Relaxed surfaces of RbCuZrS3 (P21/m)

Miller indices refer to the conventional cell with roughly a = 10.0 Å, b = 3.8 Å, c = 8.6 Å, beta = 120.0°. A slab's termination, or an adsorbate's site, needn't be the most stable one. Unless it was free, the lattice is the bulk crystal's, which may come from another functional.

A (100) slab (4 Cu, 4 Rb, 12 S and 4 Zr atoms), relaxed in r2SCAN:
24
Lattice="3.7833 0 0 0 8.7532 0 0 0 30.6863" pbc="T T F"
S 2.838 0.833 7.875
S 2.838 6.206 7.923
Zr 0.946 7.948 8.345
Rb 0.946 3.492 8.713
Cu 2.838 6.537 10.196
S 0.946 7.864 10.758
S 2.838 4.494 11.408
Cu 0.946 5.774 11.921
Rb 2.838 0.266 13.208
Zr 2.838 4.616 13.916
S 0.946 2.828 14.094
S 0.946 6.354 14.137
S 2.838 0.849 16.549
S 2.838 4.374 16.592
Zr 0.946 2.587 16.77
Rb 0.946 6.936 17.478
Cu 2.838 1.428 18.765
S 0.946 2.708 19.278
S 2.838 8.091 19.928
Cu 0.946 0.665 20.49
Rb 2.838 3.71 21.974
Zr 2.838 8.008 22.341
S 0.946 0.996 22.763
S 0.946 6.369 22.811

A (10-1) slab (4 Cu, 4 Rb, 12 S and 4 Zr atoms), relaxed in r2SCAN:
24
Lattice="3.7833 0 0 0 9.3106 0 0 0 30.6948" pbc="T T F"
Cu 2.838 3.645 8.263
S 2.838 5.9 8.314
S 0.946 2.654 8.849
Rb 2.838 9.258 9.169
Zr 0.946 5.06 9.8
S 0.946 7.388 11.098
S 2.838 4.467 11.544
Zr 2.838 6.798 12.818
Rb 0.946 2.617 13.542
S 2.838 9.162 13.651
S 0.946 5.951 14.344
Cu 0.946 8.222 14.672
Cu 2.838 0.242 16.022
S 2.838 2.513 16.351
S 0.946 8.613 17.043
Rb 2.838 5.847 17.153
Zr 0.946 1.666 17.877
S 0.946 3.997 19.151
S 2.838 1.076 19.596
Zr 2.838 3.404 20.895
Rb 0.946 8.517 21.526
S 2.838 5.811 21.846
S 0.946 2.565 22.381
Cu 0.946 4.82 22.432

A (001) slab (4 Cu, 4 Rb, 12 S and 4 Zr atoms), relaxed in r2SCAN:
24
Lattice="3.7833 0 0 0 10.0131 0 0 0 30.4354" pbc="T T F"
Rb 0.946 9.882 8.302
S 2.838 2.065 9.677
S 0.946 5.192 10.155
S 2.838 8.331 10.268
Cu 2.838 0.473 11.346
Zr 0.946 2.818 11.281
Zr 2.838 6.191 11.606
Cu 0.946 8.586 11.652
S 0.946 0.729 12.694
S 2.838 3.809 12.77
S 0.946 6.94 13.227
Rb 2.838 9.143 14.965
Rb 0.946 4.368 15.47
S 2.838 6.572 17.208
S 2.838 2.769 17.741
S 0.946 9.702 17.665
Cu 2.838 4.925 18.784
Zr 0.946 7.321 18.83
Cu 0.946 3.025 19.09
Zr 2.838 0.68 19.154
S 0.946 5.181 20.168
S 2.838 8.32 20.28
S 0.946 1.434 20.759
Rb 2.838 3.629 22.133

A (101) slab (6 Cu, 6 Rb, 18 S and 6 Zr atoms), relaxed in r2SCAN:
36
Lattice="3.7833 0 0 0 16.3424 0 0 0 31.6601" pbc="T T F"
Rb 0.946 2.006 8.232
S 2.838 4.63 8.56
Zr 0.946 5.939 9.829
S 2.838 7.579 10.208
S 2.838 1.43 10.696
Cu 2.838 3.788 10.727
Cu 0.946 2.223 11.817
S 0.946 4.656 11.861
S 0.946 14.899 12.042
Rb 0.946 9.165 12.556
Zr 2.838 0.067 12.89
S 2.838 11.889 13.076
S 0.946 1.518 13.968
Zr 0.946 13.25 14.134
Rb 2.838 4.249 14.609
S 2.838 14.868 15
S 2.838 8.811 15.301
Cu 2.838 11.219 15.27
Cu 0.946 9.677 16.39
S 0.946 12.086 16.359
S 0.946 6.029 16.66
Rb 0.946 0.305 17.051
Zr 2.838 7.647 17.526
S 2.838 3.036 17.692
S 0.946 9.008 18.584
Zr 0.946 4.487 18.77
Rb 2.838 11.732 19.105
S 2.838 5.998 19.618
Cu 2.838 2.331 19.843
S 2.838 16.241 19.799
Cu 0.946 0.766 20.934
S 0.946 3.124 20.964
S 0.946 13.318 21.452
Zr 2.838 14.958 21.831
S 0.946 16.266 23.1
Rb 2.838 2.548 23.428

A (001) slab (8 Cu, 8 Rb, 24 S and 8 Zr atoms), relaxed in r2SCAN:
48
Lattice="7.5667 0 0 0 10.0131 0 0 0 31.387" pbc="T T F"
Rb 2.799 4.636 8.325
Rb 4.771 9.848 8.75
S 2.846 2.037 10.144
S 6.616 2.07 10.155
S 0.929 5.19 10.668
S 4.741 5.196 10.656
S 2.832 8.281 10.716
S 6.64 8.306 10.737
Cu 2.832 0.423 11.781
Cu 6.632 0.442 11.78
Zr 0.932 2.76 11.751
Zr 4.746 2.774 11.775
Zr 2.838 6.23 12.149
Zr 6.621 6.239 12.12
Cu 4.73 8.55 12.091
Cu 0.956 8.563 12.088
S 0.953 0.693 13.149
S 4.726 0.685 13.147
S 2.835 3.797 13.236
S 6.625 3.801 13.246
S 4.732 6.949 13.734
S 0.943 6.956 13.731
Rb 2.835 9.177 15.456
Rb 6.622 9.183 15.451
Rb 0.948 4.334 15.931
Rb 4.728 4.329 15.936
S 2.84 6.556 17.656
S 6.618 6.563 17.653
S 4.725 9.71 18.141
S 2.83 2.805 18.238
S 6.624 2.814 18.24
S 0.948 9.714 18.151
Zr 0.945 7.281 19.238
Cu 2.827 4.948 19.299
Cu 6.62 4.962 19.296
Zr 4.729 7.272 19.267
Zr 2.851 0.738 19.636
Zr 6.604 0.724 19.612
Cu 0.952 3.076 19.606
Cu 4.718 3.056 19.607
S 0.952 5.231 20.671
S 4.71 5.206 20.65
S 2.854 8.321 20.719
S 6.609 8.315 20.731
S 4.734 1.428 21.232
S 0.938 1.462 21.243
Rb 6.579 3.663 22.637
Rb 0.984 8.876 23.062
